Relaxed structures: amorphous SiO2/HfO2 with an oxide layer of 75% Ra and 25% Ca

Each slab has the added oxide between SiO2 below and HfO2 above. Learned potentials melted, quenched and relaxed it. DFT then relaxed only its middle, for up to 12 steps.

A slab (Ca2Hf24O104Ra6Si24), relaxed in r2SCAN:
160
Lattice="10.5 0 0 0 10.5 0 0 0 29" pbc="T T F"
O 7.792 6.409 5.213
O 9.318 0.576 5.326
O 5.131 6.697 5.321
O 4.4 3.028 5.403
O 6.5 4.325 5.366
O 0.735 9.336 5.35
O 9.634 3.344 5.497
O 1.735 3.892 5.588
O 2.828 7.731 5.61
O 7.236 1.981 5.652
O 10.344 5.91 5.704
Si 6.416 5.857 5.787
Si 8.843 1.992 5.987
Si 5.953 2.95 5.968
O 9.013 8.357 5.966
Si 0.259 4.372 6.107
Si 9.833 9.723 6.063
Si 9.035 6.769 6.168
Si 2.049 9.017 6.208
Si 3.193 3.701 6.316
O 2.794 10.474 6.315
Si 3.943 6.858 6.423
O 3.531 5.275 6.797
O 3.059 2.506 7.438
O 6.294 5.914 7.417
O 9.304 1.963 7.556
O 5.747 2.725 7.557
Si 2.815 0.906 7.668
O 0.318 4.396 7.735
O 8.743 6.346 7.741
O 4.352 7.884 7.66
O 1.593 8.544 7.69
O 9.842 10.011 7.663
Si 10.226 0.905 8.39
O 1.346 0.961 8.359
Si 7.461 5.685 8.519
O 3.918 0.04 8.553
O 7.516 4.09 8.836
O 1.764 6.294 8.825
Si 4.048 8.926 8.902
Si 6.523 2.796 9.007
Si 1.058 4.871 9.143
Si 1.419 7.83 9.102
O 7.082 1.282 9.386
O 2.231 3.888 9.756
O 6.957 6.52 9.771
O 0.019 8.111 9.817
O 2.711 8.535 9.843
O 9.84 1.275 9.885
O 5.259 8.836 9.932
O 5.664 3.206 10.304
O 0.079 5.222 10.384
O 8.34 9.518 10.353
Si 7.455 0.336 10.672
Si 9.459 8.493 11.03
Si 2.78 3.542 11.279
Si 9.693 1.896 11.385
Si 7.103 6.636 11.365
O 8.602 7.211 11.565
Si 5.304 9.049 11.553
O 2.957 2.016 11.709
O 9.44 3.452 11.654
Ca 2.002 10.185 11.743
O 6.207 10.421 11.65
O 8.226 1.271 11.778
Si 5.663 3.849 11.817
O 4.097 4.414 11.8
Si 10.498 4.681 11.955
O 6.666 5.187 11.978
O 6.091 7.702 12.056
O 10.404 9.119 12.145
O 0.433 1.389 12.16
O 1.536 4.056 12.26
O 3.948 9.143 12.347
O 6.16 2.845 12.955
O 10.094 5.552 13.175
Hf 1.765 2.114 13.658
Ca 3.666 7.159 13.655
Hf 7.174 1.131 13.835
O 8.326 9.989 13.849
O 1.637 0.191 13.929
O 1.544 8.065 14.35
Hf 10.437 9.223 14.286
O 0.425 2.876 14.819
Ra 7.943 4.808 14.782
O 6.042 0.018 14.906
O 3.305 2.316 14.901
O 5.543 7.73 15.081
O 9.101 7.85 15.088
O 8.176 2.097 15.181
O 3.488 5.811 15.284
Hf 7.249 8.806 15.258
Ra 3.566 9.98 15.677
Ra 0.834 6.071 15.848
O 10.241 10.454 15.925
Hf 9.889 2.029 16.358
O 6.603 5.75 16.696
Hf 4.775 6.383 16.696
Hf 3.092 2.864 16.776
O 9.43 3.816 17.15
O 7.622 9.254 17.127
O 3.916 8.12 17.416
O 1.23 2.624 17.459
O 3.819 4.522 17.545
O 0.593 8.381 17.639
O 3.887 1.43 17.714
Hf 9.48 9.585 17.769
O 9.514 1.023 18.194
O 10.406 5.875 18.673
Hf 0.064 3.957 18.87
O 5.009 6.356 18.968
Ra 6.561 1.213 19.305
Ra 7.576 6.002 19.259
Hf 3.963 8.032 19.401
O 2.47 6.453 19.506
Hf 0.702 7.543 19.463
Ra 1.886 1.017 19.645
Hf 3.803 4.811 19.552
O 9.442 8.772 19.678
O 2.016 3.752 19.873
O 9.072 3.712 20.003
O 5.453 3.785 20.001
O 2.163 8.96 19.977
O 5.454 9.164 19.985
O 0.347 2.306 21.633
O 3.844 2.307 21.633
O 7.345 2.308 21.634
O 0.347 7.558 21.625
O 3.848 7.559 21.625
O 7.349 7.559 21.626
O 0.347 4.833 21.823
O 3.844 4.833 21.82
O 7.346 4.835 21.822
O 0.347 10.085 21.822
O 3.852 10.086 21.822
O 7.35 10.087 21.819
Hf 2.095 3.716 22.115
Hf 5.594 3.719 22.112
Hf 9.095 3.718 22.114
Hf 2.099 8.97 22.105
Hf 5.6 8.97 22.106
Hf 9.097 8.97 22.108
Hf 0.347 1.053 23.216
Hf 3.849 1.053 23.215
Hf 7.349 1.054 23.216
Hf 0.348 6.306 23.21
Hf 3.846 6.306 23.208
Hf 7.347 6.306 23.21
O 2.095 2.346 23.591
O 9.099 2.349 23.588
O 5.592 2.351 23.588
O 2.097 5.156 23.64
O 5.595 5.16 23.634
O 9.096 5.158 23.637
O 2.096 7.599 23.578
O 5.597 7.601 23.58
O 9.1 7.599 23.582
O 2.1 10.404 23.635
O 5.602 10.407 23.637
O 9.095 10.405 23.64

A slab (Ca2Hf24O104Ra6Si24), relaxed in r2SCAN:
160
Lattice="10.5 0 0 0 10.5 0 0 0 30" pbc="T T F"
O 3.676 7.601 5.443
O 3.082 10.198 5.577
O 2.122 2.226 5.74
O 2.661 4.949 5.734
O 5.307 5.463 5.658
O 0.123 4.007 5.935
O 5.762 9.239 5.95
Si 3.829 6.07 6.04
Si 4.127 9.036 6.122
O 0.396 0.261 6.168
O 7.866 4.524 6.192
O 7.292 7.121 6.183
O 8.358 9.813 6.247
Si 1.979 0.696 6.316
O 8.884 2.026 6.293
Si 1.704 3.715 6.296
Si 6.698 5.622 6.539
Si 9.169 3.607 6.617
Si 7.172 8.71 6.616
Si 9.377 0.523 6.745
O 3.804 6.419 7.623
O 4.008 9.13 7.739
O 2.336 0.606 7.91
O 1.901 3.538 7.899
O 6.119 5.39 8.091
O 9.402 3.874 8.202
O 7.287 8.563 8.25
O 9.405 0.626 8.372
O 8.967 6.445 8.486
Si 3.455 10.267 8.734
Si 4.685 5.792 8.814
O 4.229 4.216 8.883
Si 9.754 5.168 9.107
O 0.86 5.498 9.159
Si 8.414 7.812 9.16
O 4.608 0.813 9.257
Si 2.726 3.856 9.292
O 9.383 8.973 9.717
Si 9.81 0.044 9.799
O 0.876 10.345 10.049
O 4.89 6.762 10.071
O 1.641 7.675 10.206
O 3.14 9.623 10.209
O 2.558 2.617 10.318
O 9.142 4.811 10.512
O 2.733 5.103 10.485
Si 1.512 6.128 10.524
O 7.835 7.268 10.592
Si 4.785 0.113 10.888
Si 1.643 9.176 10.862
O 9.334 1.081 10.956
O 6.198 0.8 11.377
O 5.162 9.058 11.425
O 4.993 3.158 11.457
Si 4.918 7.448 11.553
Si 3.442 2.53 11.694
O 3.723 0.917 11.916
O 7.637 2.886 11.937
O 0.601 5.869 11.875
Si 9.729 4.961 11.983
Si 9.071 2.119 12.193
Si 6.173 2.21 12.173
Si 7.805 7.169 12.206
O 10.054 3.457 12.446
O 6.195 6.808 12.444
O 1.218 9.083 12.363
O 3.72 6.918 12.47
O 8.606 5.803 12.792
O 2.937 3.272 13.007
O 8.245 8.404 13.077
Ca 4.692 4.795 13.195
O 9.103 1.408 13.595
O 5.827 2.258 13.733
Ca 9.914 9.871 13.836
Ra 1.814 7.23 14.248
O 1.57 10.121 14.845
Ra 6.299 8.707 15.019
Ra 3.439 1.531 15.067
Ra 7.916 3.494 15.086
O 5.342 4.758 15.355
O 10.095 8.535 15.69
O 7.94 10.47 15.78
O 9.969 5.362 15.917
O 4.169 7.221 16.429
O 3.506 9.775 16.531
Hf 1.2 9.563 16.643
O 10.39 0.614 16.894
Hf 9.747 6.989 16.879
Si 8.774 0.428 17.029
Hf 4.543 5.361 17.012
O 7.662 7.465 17.012
O 1.274 7.487 17.218
O 3.112 4.078 17.413
O 8.261 1.924 17.504
Ra 0.376 3.28 17.829
Hf 3.85 8.553 17.985
O 8.668 9.925 18.378
O 2.346 1.657 18.459
O 5.613 4.303 18.477
O 8.486 4.356 18.467
O 5.691 9.264 18.501
O 5.449 1.689 18.59
O 2.081 9.455 18.655
Hf 7.475 8.228 18.836
Hf 7.16 2.875 18.925
Hf 3.831 2.818 19.026
O 4.285 6.623 18.971
O 9.412 7.056 19.015
O 0.169 1.45 19.969
O 7.015 6.707 20.039
Ra 1.573 6.889 20.006
Hf 5.473 0.178 20.149
Hf 1.977 0.377 20.071
Hf 8.812 5.415 20.101
O 7.432 1.437 20.238
Hf 5.411 5.495 20.195
Hf 9.171 0.258 20.258
O 3.782 1.415 20.514
O 0.055 4.588 20.47
O 3.848 9.388 20.541
O 3.837 4.203 20.555
O 7.111 4.168 20.642
O 7.262 9.427 20.621
O 0.22 9.446 20.677
O 1.964 0.181 22.279
O 5.464 0.184 22.273
O 8.955 0.183 22.276
O 1.966 5.433 22.283
O 5.468 5.436 22.285
O 8.957 5.434 22.287
O 1.968 2.904 22.472
O 5.465 2.907 22.477
O 8.963 2.908 22.475
O 1.967 8.154 22.475
O 5.47 8.154 22.478
O 8.966 8.154 22.475
Hf 0.216 4.021 22.764
Hf 3.717 4.021 22.766
Hf 7.214 4.024 22.769
Hf 0.215 9.269 22.76
Hf 3.719 9.268 22.759
Hf 7.216 9.27 22.759
Hf 1.966 1.431 23.862
Hf 5.464 1.43 23.862
Hf 8.962 1.433 23.861
Hf 1.967 6.684 23.867
Hf 5.468 6.683 23.872
Hf 8.965 6.684 23.871
O 0.208 0.136 24.232
O 3.718 0.134 24.232
O 7.211 0.137 24.233
O 0.217 5.387 24.239
O 3.716 5.386 24.241
O 7.213 5.387 24.249
O 0.217 2.577 24.284
O 3.713 2.576 24.291
O 7.214 2.579 24.291
O 0.217 7.83 24.289
O 3.717 7.829 24.289
O 7.219 7.832 24.294

A slab (Ca2Hf24O104Ra6Si24), relaxed in r2SCAN:
160
Lattice="10.5 0 0 0 10.5 0 0 0 30" pbc="T T F"
O 2.317 4.683 5.426
O 4.77 3.497 5.619
O 10.159 4.002 5.588
O 4.715 6.122 5.696
O 7.372 3.883 5.978
Si 3.841 4.795 6.018
O 1.594 2.268 6.199
Si 1.159 3.825 6.214
O 6.919 7.622 6.23
O 6.469 1.469 6.451
Si 6.066 3.047 6.502
Si 8.874 3.632 6.54
O 2.811 0.039 6.572
O 8.157 9.908 6.572
Si 5.41 7.195 6.706
O 8.982 2.022 6.833
O 4.389 8.449 6.774
O 9.612 7.793 6.986
Si 7.846 0.887 7.129
Si 8.081 8.376 7.114
Si 2.26 1.358 7.348
Si 3.17 9.232 7.465
O 3.602 4.779 7.617
O 1.856 8.238 7.632
O 1.033 4.197 7.801
O 8.996 4.578 7.862
O 5.712 3.369 8.074
Si 0.318 7.854 8.107
O 3.384 2.216 8.161
O 5.585 6.609 8.221
O 1.217 0.791 8.451
Si 4.162 3.597 8.559
O 7.768 0.681 8.714
Si 10.361 4.846 8.715
O 7.567 8.204 8.673
O 3.718 9.927 8.841
O 0.245 6.421 8.881
O 10.392 9.069 9.084
Si 6.732 6.95 9.351
Si 0.608 10.401 9.623
O 7.536 5.599 9.761
O 5.559 1.042 9.945
O 7.531 2.941 9.911
Si 7.127 1.395 10.023
O 4.077 4.104 10.08
Si 4.154 0.299 10.205
O 9.842 4.392 10.196
O 9.901 0.65 10.364
O 3.115 1.491 10.539
Si 8.177 4.288 10.494
O 2.112 5.899 10.726
O 6.235 7.548 10.774
O 1.631 9.866 10.761
O 8.452 8.883 11.169
Si 3.233 4.887 11.286
O 7.675 0.829 11.479
Si 8.998 10.362 11.465
Ca 3.123 7.757 11.568
O 4.309 9.94 11.643
Ca 0.141 6.355 11.779
Si 2.617 2.029 11.983
Si 7.35 7.943 11.971
O 2.453 3.626 12.052
O 8.015 4.176 12.079
O 4.11 5.795 12.274
O 8.296 6.654 12.349
Si 1.13 9.918 12.397
O 1.314 1.218 12.451
O 0.989 8.247 12.478
O 9.956 10.23 12.782
O 3.811 1.615 13.047
Si 3.935 0 13.242
O 6.651 8.59 13.209
Si 8.441 5.246 13.284
O 2.475 9.795 13.439
O 10.009 5.148 13.592
O 7.42 5.169 14.485
O 4.762 10.145 14.532
Ra 7.493 0.37 14.556
Ra 5.218 6.499 14.738
Ra 1.669 3.13 15.173
O 9.845 1.202 15.743
Ra 0.541 9.37 15.706
O 3.814 4.554 15.929
O 8.61 8.644 16.064
O 2.702 0.64 16.457
O 5.605 8.548 16.557
O 5.931 1.062 16.731
Hf 4.523 10.261 16.704
Ra 8.478 5.336 16.943
O 0.031 3.561 17.151
Hf 7.332 8.863 17.515
Hf 9.624 1.69 17.623
Hf 4.097 4.512 17.821
O 5.764 5.686 17.931
O 8.191 0.259 18.085
O 2.529 2.985 18.107
O 0.458 0.129 18.193
O 7.995 2.897 18.299
O 2.378 5.694 18.356
Hf 2.225 0.954 18.508
O 5.113 2.855 18.664
O 7.732 7.349 18.675
O 3.589 10.043 18.672
Hf 6.597 1.398 18.83
O 6.032 9.899 18.819
Hf 0.919 4.117 18.994
O 9.707 4.995 19.415
O 10.391 2.441 19.579
Hf 6.17 6.397 19.792
O 4.455 7.606 19.795
O 4.431 4.953 20.144
Ra 9.754 9.119 20.138
Hf 8.64 3.404 20.227
Hf 2.826 6.505 20.193
O 2.516 1.623 20.433
Hf 4.947 9.537 20.417
Hf 4.199 2.827 20.523
O 5.219 1.121 20.566
O 7.659 1.595 20.576
O 1.843 4.744 20.743
O 7.168 4.806 20.661
O 1.783 8.133 20.675
O 6.594 8.334 20.808
O 3.278 3.071 22.339
O 8.529 3.068 22.342
O 3.274 6.578 22.337
O 8.526 6.567 22.341
O 3.28 10.069 22.335
O 8.531 10.063 22.343
O 0.753 3.071 22.531
O 6.005 3.07 22.536
O 0.749 6.572 22.53
O 6.001 6.57 22.533
O 0.754 10.07 22.53
O 6.006 10.069 22.535
Hf 1.871 1.321 22.82
Hf 7.121 1.319 22.828
Hf 1.867 4.823 22.821
Hf 7.118 4.821 22.827
Hf 1.87 8.321 22.819
Hf 7.119 8.319 22.826
Hf 4.534 3.069 23.923
Hf 9.785 3.068 23.924
Hf 4.53 6.571 23.921
Hf 9.783 6.569 23.923
Hf 4.533 10.068 23.92
Hf 9.788 10.066 23.922
O 0.434 1.318 24.343
O 3.242 1.322 24.292
O 5.682 1.319 24.349
O 8.494 1.321 24.298
O 0.432 4.82 24.346
O 3.238 4.825 24.292
O 5.679 4.82 24.349
O 8.492 4.821 24.297
O 0.434 8.32 24.346
O 3.241 8.326 24.293
O 5.681 8.317 24.349
O 8.492 8.318 24.299

A slab (Ca2Hf24O104Ra6Si24), relaxed in r2SCAN:
160
Lattice="10.5 0 0 0 10.5 0 0 0 30" pbc="T T F"
O 1.498 8.148 5.32
O 4.139 8.991 5.449
O 9.318 9.075 5.422
O 3.448 6.298 5.74
O 6.758 9.815 5.689
Si 2.994 7.885 5.923
Si 0.307 8.926 6.111
O 0.81 10.486 6.214
Si 8.231 9.89 6.348
Si 5.265 9.789 6.375
O 5.073 0.924 6.55
O 8.931 0.849 6.739
O 4.364 3.748 6.78
O 0.397 2.699 6.992
Si 3.603 5.219 7
Si 0.012 1.104 7.102
Si 4.455 2.186 7.387
O 2.082 4.79 7.431
O 2.825 8.132 7.53
O 10.45 8.149 7.529
O 2.952 1.601 7.585
O 5.263 8.869 7.753
O 8.076 9.159 7.781
Si 1.056 3.74 8.101
O 4.382 6.175 8.108
O 8.307 6.559 8.2
Si 4.171 7.804 8.389
Si 9.045 8.014 8.359
O 0.596 0.721 8.601
O 5.297 2.321 8.786
Si 2.056 1.378 8.918
O 6.665 4.502 8.901
O 10.365 4.466 8.907
O 1.804 2.925 9.322
Si 9.341 5.618 9.31
Si 6.401 3.12 9.646
O 2.923 0.373 9.812
O 7.57 1.956 9.932
O 10.48 6.63 9.934
O 3.974 8.355 9.907
O 9.01 8.559 9.863
O 1.456 8.784 10.436
Si 2.915 9.443 10.547
O 8.562 5.024 10.647
Ca 6.31 5.995 10.612
Si 0.667 7.533 11.101
O 5.852 3.404 11.268
O 0.315 3.811 11.309
Si 7.95 1.358 11.403
Si 8.666 8.81 11.41
O 8.736 10.455 11.546
Si 9.308 4.088 11.787
O 4.491 6.375 11.756
O 1.764 6.678 11.916
O 7.338 8.058 11.861
O 2.824 4.247 11.988
O 1.825 1.73 12.101
O 8.716 2.622 12.105
O 10.047 8.167 12.124
O 3.286 9.875 12.085
Si 1.529 3.318 12.232
O 6.613 1.133 12.3
Si 3.128 5.83 12.362
Si 5.699 2.45 12.64
Si 2.941 0.819 12.904
O 4.244 1.784 12.873
O 9.314 4.999 13.112
Ra 5.341 8.34 13.734
O 0.98 3.621 13.767
O 6.206 3.181 13.998
O 3.171 5.983 13.961
O 2.489 0.369 14.348
Si 10.165 4.506 14.434
Ra 1.354 8.271 15.009
O 0.514 5.685 15.12
Hf 2.453 4.512 15.334
O 4.18 3.51 15.522
O 9.218 3.794 15.457
Si 5.717 2.969 15.609
O 5.648 1.395 15.981
O 3.642 8.728 16.142
O 6.117 7.358 16.162
Ca 3.39 1.136 16.291
O 1.771 2.904 16.268
Ra 9.964 1.632 16.625
O 2.837 5.897 16.654
Ra 8.603 6.474 16.683
O 6.458 3.842 16.784
O 9.916 9.053 16.828
Hf 4.371 7.112 17.048
Ra 6.253 9.862 17.977
Ra 2.732 3.915 18.604
O 4.944 5.695 18.649
O 8.531 0.372 18.742
O 3.921 0.359 18.783
Hf 6.348 4.18 18.826
O 4.184 8.096 18.783
Hf 9.909 9.348 18.764
O 1.11 0.121 18.871
O 0.33 2.647 18.902
O 8.064 5.373 18.973
O 0.601 5.343 19.061
O 8.585 7.967 19.282
O 0.956 8.076 19.281
O 7.877 2.894 19.377
O 5.109 2.819 19.459
Hf 2.644 9.293 19.462
Hf 9.628 4.051 19.694
Hf 8.174 1.261 20.545
Hf 4.327 1.356 20.529
Hf 0.909 1.453 20.526
Hf 4.549 6.731 20.498
Hf 1.179 6.516 20.576
Hf 7.773 6.693 20.591
O 6.176 7.851 20.647
O 2.62 2.438 20.682
O 6.28 0.505 20.852
O 6.242 5.241 20.917
O 2.797 5.358 20.941
O 2.853 7.841 20.885
O 9.798 10.481 20.982
O 9.752 2.645 21.147
O 9.697 5.603 21.105
O 2.698 10.472 21.067
O 0.998 1.243 22.683
O 4.483 1.235 22.677
O 8.003 1.237 22.683
O 1 6.492 22.678
O 4.5 6.488 22.681
O 7.981 6.491 22.683
O 0.994 3.969 22.88
O 4.492 3.959 22.864
O 7.988 3.965 22.87
O 0.998 9.215 22.87
O 4.496 9.211 22.872
O 8 9.215 22.88
Hf 2.746 5.082 23.161
Hf 6.238 5.084 23.165
Hf 9.741 5.08 23.163
Hf 2.747 10.332 23.163
Hf 6.246 10.326 23.162
Hf 9.75 10.334 23.169
Hf 0.994 2.496 24.267
Hf 4.49 2.495 24.259
Hf 7.991 2.498 24.261
Hf 0.998 7.748 24.261
Hf 4.495 7.744 24.265
Hf 7.995 7.744 24.267
O 2.742 1.204 24.639
O 6.241 1.204 24.625
O 9.748 1.206 24.64
O 2.748 6.455 24.633
O 6.241 6.452 24.643
O 9.743 6.455 24.629
O 2.748 3.646 24.689
O 6.238 3.645 24.689
O 9.736 3.645 24.689
O 2.745 8.897 24.691
O 6.245 8.894 24.692
O 9.75 8.894 24.692

A slab (Ca2Hf24O104Ra6Si24), relaxed in r2SCAN:
160
Lattice="10.5 0 0 0 10.5 0 0 0 30" pbc="T T F"
O 9.98 6.447 5.285
O 8.835 9.25 5.306
O 1.002 4.284 5.631
O 8.344 1.584 5.712
Si 9.176 7.733 5.924
O 3.7 4.014 6.049
O 8.813 4.104 6.027
O 4.013 0.08 6.087
Si 10.143 5.045 6.126
O 7.734 7.048 6.116
O 5.351 8.254 6.079
Si 8.335 0.041 6.235
O 2.123 1.965 6.152
O 6.27 3.27 6.297
Si 7.845 2.907 6.548
Si 2.203 3.553 6.457
O 1.362 9.98 6.511
O 6.756 10.362 6.574
Si 2.582 0.539 6.739
O 5.545 5.747 6.667
Si 5.262 9.753 6.703
Si 6.294 7.138 6.797
Si 5.084 4.227 6.865
O 10.095 8.07 7.22
O 9.394 0.018 7.49
Si 0.196 9.522 7.576
O 10.331 5.324 7.728
O 1.98 3.914 8.045
O 7.871 2.614 8.163
O 2.798 0.661 8.338
O 6.611 7.559 8.344
O 4.989 9.603 8.29
O 4.756 4.007 8.435
Si 0.583 4.335 8.775
O 10.26 2.956 8.947
O 0.914 9.46 9.024
Si 5.846 8.631 9.313
Si 8.802 2.525 9.456
Si 3.008 0.795 9.899
Si 5.02 4.594 9.915
O 8.736 1.013 10
O 2.247 7.434 10.142
O 4.493 1.317 10.21
O 6.403 5.402 10.238
O 6.962 9.474 10.166
O 0.73 4.949 10.278
O 4.854 7.854 10.289
Si 1.581 8.865 10.346
O 3.764 5.417 10.398
O 1.865 1.786 10.459
O 8.151 3.546 10.504
O 2.797 9.9 10.702
Si 3.622 6.97 10.943
Si 7.752 0.156 10.95
O 5.523 3.416 11.112
Si 7.051 4.348 11.324
Si 5.184 1.776 11.607
O 0.52 8.923 11.562
O 6.687 1.147 11.662
O 10.231 2.941 11.756
Si 0.568 4.445 11.836
Si 1.177 2.157 11.856
O 8.758 10.097 12.098
O 1.905 3.546 12.361
O 3.543 7.138 12.486
Si 10.315 9.97 12.611
O 0.802 0.811 12.673
O 7.414 4.692 12.794
O 4.353 1.56 12.905
O 10.371 5.331 12.911
Ra 3.007 9.315 13.731
Ra 8.742 7.247 13.851
Ca 9.112 3.619 14.082
O 10.307 9.386 14.056
O 5.049 9.531 15.211
O 7.577 2.72 15.447
Ra 5.193 1.616 15.619
O 7.397 7.855 15.988
O 10.176 3.307 16.199
O 10.091 7.211 16.178
O 2.101 9.369 16.203
Ra 10.004 10.476 16.564
O 2.142 5.079 16.843
Hf 5.904 8.908 16.817
Hf 8.217 3.261 17.197
O 8.038 5.224 17.173
O 6.582 0.078 17.313
Ra 4.781 5.37 17.437
Hf 8.635 7.112 17.435
Ca 1.46 7.151 17.407
Hf 1.049 3.655 17.589
Si 2.853 9.787 17.554
O 3.393 0.825 17.672
O 4.082 8.72 17.909
O 8.904 1.727 18.275
O 1.142 1.786 18.404
O 6.451 3.24 18.352
O 9.042 8.901 18.38
O 6.555 7.417 18.5
O 1.746 9.304 18.726
O 2.986 3.691 19.019
O 10.189 3.988 19.071
O 10.17 6.717 19.078
O 3.051 6.599 19.365
Hf 2.969 1.661 19.627
Hf 10.051 1.904 19.915
Ra 6.766 0.031 19.978
Hf 10.047 8.69 20.128
O 5.259 5.215 20.23
Hf 3.123 8.566 20.217
O 3.796 10.45 20.179
O 9.68 0.069 20.301
Hf 6.515 3.568 20.308
Hf 6.574 6.803 20.346
O 7.867 5.185 20.42
Hf 3.113 4.988 20.524
Hf 9.947 5.367 20.498
O 4.816 2.484 20.759
O 8.22 2.469 20.835
O 1.418 2.133 20.873
O 8.348 7.785 20.881
O 4.941 7.851 20.907
O 1.308 8.042 20.942
O 1.285 5.24 21.068
O 3.066 3.85 22.505
O 6.571 3.855 22.507
O 10.068 3.852 22.501
O 3.081 9.104 22.512
O 6.577 9.105 22.517
O 10.072 9.101 22.514
O 3.072 1.328 22.702
O 6.573 1.331 22.708
O 10.073 1.327 22.696
O 3.072 6.581 22.699
O 6.572 6.581 22.707
O 10.073 6.58 22.7
Hf 1.322 2.445 22.986
Hf 4.822 2.446 22.993
Hf 8.324 2.446 22.989
Hf 1.323 7.696 22.994
Hf 4.824 7.697 22.999
Hf 8.324 7.7 23
Hf 3.069 5.11 24.086
Hf 6.571 5.111 24.091
Hf 10.07 5.11 24.084
Hf 3.074 10.362 24.094
Hf 6.574 10.364 24.098
Hf 10.075 10.364 24.092
O 1.321 1.014 24.517
O 4.821 1.013 24.522
O 8.328 1.014 24.519
O 1.319 3.821 24.455
O 4.82 3.82 24.46
O 8.322 3.822 24.458
O 1.321 6.26 24.515
O 4.818 6.26 24.522
O 8.323 6.261 24.519
O 1.326 9.072 24.463
O 4.824 9.074 24.468
O 8.325 9.073 24.471

A slab (Ca2Hf24O104Ra6Si24), relaxed in r2SCAN:
160
Lattice="10.5 0 0 0 10.5 0 0 0 30" pbc="T T F"
O 6.786 10.088 5.342
O 9.535 0.22 5.548
O 4.285 0.281 5.536
O 1.712 0.873 5.471
O 4.627 8.132 5.602
O 4.343 5.45 5.849
O 7.779 2.079 5.902
O 3.583 2.873 5.894
O 2.183 6.984 5.917
Si 5.308 9.598 5.953
Si 8.001 0.454 6.08
Si 3.167 1.306 6.103
O 9.868 6.897 6.227
Si 0.483 0.132 6.282
Si 3.774 6.914 6.313
O 8.024 4.979 6.493
O 0.832 9.074 6.556
Si 4.42 4.039 6.677
Si 0.841 7.464 6.705
Si 7.532 3.424 6.825
O 5.934 3.531 6.884
Si 8.569 6.41 7.116
O 7.524 7.674 7.358
O 5.565 9.463 7.55
O 7.997 10.326 7.609
O 0.487 0.898 7.729
O 3.092 1.121 7.708
O 3.866 6.94 7.958
Si 7.041 9.083 8.112
O 8.294 2.97 8.177
O 3.903 4.361 8.191
O 1.005 6.893 8.229
O 9.058 6.115 8.626
Si 1.804 0.98 8.674
Si 3.947 5.738 9.064
Si 10.277 6.942 9.328
O 9.869 8.528 9.515
O 2.489 10.339 9.635
Si 8.573 2.345 9.668
O 6.906 9.028 9.719
O 1.292 2.083 9.758
O 9.166 0.804 9.984
O 2.811 5.835 10.242
O 5.162 5.848 10.191
O 4.747 1.128 10.3
O 7.081 2.395 10.306
O 9.442 3.501 10.412
Si 9.788 9.808 10.583
O 0.021 6.065 10.66
Si 3.424 0.35 10.85
Si 5.993 1.639 11.191
Si 10.247 4.593 11.316
Si 7.062 9.311 11.306
Si 1.238 2.201 11.403
Si 3.998 5.861 11.386
O 0.595 9.953 11.415
O 1.23 3.88 11.545
O 8.633 9.271 11.665
O 6.708 0.32 11.821
O 2.668 1.457 11.814
O 3.868 9.616 11.773
O 6.157 8.351 12.22
O 3.953 4.541 12.3
O 3.907 7.103 12.382
O 5.592 2.498 12.469
O 0.24 1.826 12.593
O 9.545 4.837 12.738
Si 4.612 8.528 12.756
Si 4.965 3.724 13.333
Ca 8.865 0.862 13.417
Ca 1.909 4.106 13.79
O 6.174 4.689 13.773
Ra 1.605 10.008 13.785
Hf 8.14 4.49 14.164
O 4.349 8.899 14.262
O 3.961 3.219 14.456
O 8.349 2.662 14.662
O 9.874 10.271 15.009
O 1.73 5.927 15.16
O 8.416 5.578 15.686
O 1.22 3.434 15.847
Si 1.582 4.917 16.426
Ra 9.937 7.755 16.448
Ra 3.926 7.305 16.465
Ra 9.786 1.828 16.814
Ra 4.054 2.125 16.854
O 3.013 4.813 17.256
O 1.853 8.662 17.279
O 0.662 5.536 17.622
O 6.272 2.525 17.94
Ra 7.174 5.079 18.122
O 5.638 7.388 18.808
O 8.52 7.279 18.978
O 0.658 0.149 19.104
O 3.214 0.119 19.131
O 8.608 3.032 19.096
O 0.788 3.23 19.146
O 5.907 10.326 19.128
O 8.427 10.368 19.064
Hf 2.026 4.986 19.198
O 2.893 6.933 19.215
Hf 1.964 8.921 19.207
O 3.297 3.213 19.259
Hf 7.14 1.536 19.396
Hf 7.04 8.679 19.554
Hf 1.846 1.659 19.804
O 5.543 5.149 20.367
O 0.378 5.373 20.385
O 0.337 8.473 20.357
Hf 4.484 6.929 20.547
Hf 9.756 3.469 20.637
Hf 9.74 10.406 20.648
O 5.666 1.814 20.745
Hf 9.556 6.86 20.677
Hf 4.553 10.408 20.704
Hf 4.546 3.518 20.794
O 3.169 8.778 21.033
O 0.382 1.661 21.137
O 3.091 5.109 21.119
O 8.469 5.122 21.137
O 5.69 8.608 21.051
O 8.375 1.55 21.154
O 8.384 8.702 21.177
O 3.199 1.59 21.271
O 4.308 3.405 22.813
O 9.559 3.401 22.809
O 4.309 6.904 22.811
O 9.558 6.9 22.81
O 4.308 10.402 22.812
O 9.558 10.4 22.81
O 1.78 3.401 23.008
O 7.031 3.401 23.007
O 1.78 6.903 23.006
O 7.029 6.901 23.005
O 1.78 10.403 23.007
O 7.029 10.401 23.005
Hf 2.893 1.653 23.296
Hf 8.143 1.651 23.292
Hf 2.893 5.154 23.296
Hf 8.144 5.151 23.292
Hf 2.894 8.653 23.295
Hf 8.143 8.652 23.292
Hf 0.306 3.401 24.395
Hf 5.558 3.401 24.397
Hf 0.305 6.9 24.395
Hf 5.556 6.901 24.396
Hf 0.307 10.4 24.396
Hf 5.557 10.4 24.396
O 1.451 1.651 24.82
O 4.259 1.654 24.77
O 6.701 1.651 24.818
O 9.508 1.654 24.767
O 1.45 5.151 24.818
O 4.259 5.158 24.771
O 6.701 5.15 24.817
O 9.509 5.153 24.768
O 1.451 8.652 24.819
O 4.26 8.654 24.771
O 6.702 8.65 24.815
O 9.509 8.652 24.767
